Relaxed crystal structures

Hf2N2Po (C2/c), relaxed in r2SCAN:
{"group": "C2/c", "cell": {"a": 13.355, "b": 4.091, "c": 7.3, "beta": 105.91}, "sites": [["Hf", "8f", 0.1826, -0.0013, 0.0913], ["N", "8f", 0.2337, 0.499, 0.6169], ["Po", "4e", 0, 0.7829, 0.25]]}

Hf2SbN2 (Fddd), relaxed in r2SCAN:
{"group": "Fddd", "origin": 1, "cell": {"a": 7.254, "b": 8.153, "c": 26.07}, "sites": [["Sb", "16f", 0, 0.1764, 0], ["Hf", "16g", 0, 0, 0.1578], ["Hf", "16g", 0, 0, 0.342], ["N", "32h", -0.0008, 0.2502, 0.1348]]}

La2WN4 (Aea2), relaxed in r2SCAN:
{"group": "Aea2", "cell": {"a": 5.684, "b": 12.618, "c": 5.705}, "sites": [["W", "4a", 0, 0, 0.03], ["La", "8b", 0.005, 0.3531, 0.018], ["N", "8b", 0.2479, 0.0045, 0.2423], ["N", "8b", -0.0175, 0.1616, -0.0254]]}

HfNTe (P2/c), relaxed in r2SCAN:
{"group": "P2/c", "cell": {"a": 5.472, "b": 10.121, "c": 5.459, "beta": 95.43}, "sites": [["Hf", "2e", 0, -0.0846, 0.25], ["Hf", "2f", 0.5, 0.0854, 0.25], ["N", "4g", 0.7483, -0.0233, 0.4982], ["Te", "4g", 0.8267, 0.3183, 0.4201]]}

Hf2N2Po (P21/c), relaxed in r2SCAN:
{"group": "P2_1/c", "cell": {"a": 6.66, "b": 4.006, "c": 7.401, "beta": 106.12}, "sites": [["Po", "2a", 0, 0, 0], ["Hf", "4e", 0.3615, 0.2495, 0.3402], ["N", "4e", 0.5194, 0.2522, 0.1299]]}

Hf2N2Te (P21/m), relaxed in r2SCAN:
{"group": "P2_1/m", "cell": {"a": 6.483, "b": 3.986, "c": 7.278, "beta": 105.97}, "sites": [["Te", "2e", 0.9701, 0.25, 0.7408], ["Hf", "2e", 0.3512, 0.25, 0.0884], ["Hf", "2e", 0.3558, 0.25, 0.59], ["N", "2e", 0.5252, 0.25, 0.8842], ["N", "2e", 0.5229, 0.25, 0.3777]]}
